Relaxed crystal structures

Zr6N5 (C2/m), relaxed in r2SCAN:
{"group": "C2/m", "cell": {"a": 14.179, "b": 3.246, "c": 6.474, "beta": 102.95}, "sites": [["Zr", "4i", 0.1711, 0, 0.0868], ["Zr", "4i", 0.1654, 0, 0.5828], ["Zr", "4i", 0.4994, 0, 0.258], ["N", "2c", 0, 0, 0.5], ["N", "4i", 0.3327, 0, 0.1664], ["N", "4i", 0.3319, 0, 0.6643]]}
